Relaxed point defects in CaLaMnSbO6 (Pc)

Each is one defect in a periodic cell, named by the atoms that it adds and removes. Nearby atoms may have rearranged, and its site needn't be the most stable one. Unless it was free, the lattice is the bulk crystal's, which may come from another functional.

One Mn vacancy (Ca8La8Mn7O48Sb8, net moment 5 μB), relaxed in r2SCAN+U:
79
Lattice="-11.1884 0 -0.0034 -5.5784 -5.7533 7.9945 -11.1569 0 15.9891" pbc="T T T"
O -9.43 -0.207 1.439
O -3.922 -0.162 1.477
Mn -11.214 -1.404 1.965
Mn -5.707 -1.416 1.968
Ca -8.373 -1.105 3.958
O -10.671 -1.651 4.085
O -5.125 -1.584 4.054
Ca -13.99 -1.022 4.225
O -7.305 -2.514 5.586
O -12.84 -2.53 5.66
Mn -14.061 -4.329 6.043
Mn -8.469 -4.31 5.989
Sb -11.187 -1.468 6.008
Sb -5.673 -1.478 5.989
O -15.291 -0.383 6.302
O -4.657 -3.148 6.378
O -9.614 -0.32 6.377
O -10.171 -3.082 6.49
Ca -16.69 -4.622 8.043
Ca -11.171 -4.599 8.029
O -7.8 -4.068 8.021
La -14.076 -1.579 7.961
La -8.5 -1.641 8.025
O -6.129 -1.269 7.981
O -13.432 -4.025 8.073
O -11.668 -1.266 8.065
O -15.557 -3.13 9.541
O -9.931 -3.171 9.576
O -15.31 -0.278 9.651
O -9.665 -0.267 9.692
Sb -8.356 -4.345 9.881
Sb -14 -4.311 9.958
Mn -11.271 -1.459 10.022
Mn -16.835 -1.45 10.003
O -17.897 -5.376 10.256
O -18.404 -2.575 10.349
O -12.386 -5.378 10.415
O -12.859 -2.614 10.397
O -14.62 -4.506 11.842
O -8.737 -4.477 11.783
O -10.757 -1.635 11.94
O -16.316 -1.574 11.99
Ca -13.992 -1.156 11.969
Ca -8.412 -1.139 11.985
La -11.053 -4.146 12.092
La -17.081 -4.037 12.129
O -12.302 -5.557 13.627
O -12.956 -2.498 13.601
O -18.436 -2.425 13.576
O -17.831 -5.628 13.713
Mn -14.054 -4.319 13.92
Sb -11.328 -1.406 13.931
Sb -16.842 -1.364 13.958
O -20.846 -0.366 14.225
O -10.339 -3.054 14.308
O -15.22 -0.318 14.349
O -15.827 -3.064 14.358
La -19.73 -1.953 15.751
Ca -16.889 -4.608 15.885
Ca -11.112 -4.649 15.866
O -17.382 -1.225 15.882
O -11.791 -1.181 15.856
La -14.114 -1.767 15.963
O -13.53 -4.247 16.075
O -19.18 -4.321 16.17
O -21.305 -3.256 17.563
O -15.711 -3.268 17.555
Sb -19.695 -4.334 18.038
Sb -14.086 -4.331 17.979
O -23.721 -5.515 18.361
O -18.156 -5.526 18.444
O -18.597 -2.714 18.447
O -13.031 -2.671 18.393
O -20.24 -4.529 19.918
O -14.54 -4.509 19.904
La -22.576 -4.022 19.922
La -16.89 -4.039 19.94
O -17.937 -5.55 21.469
O -23.456 -5.472 21.576
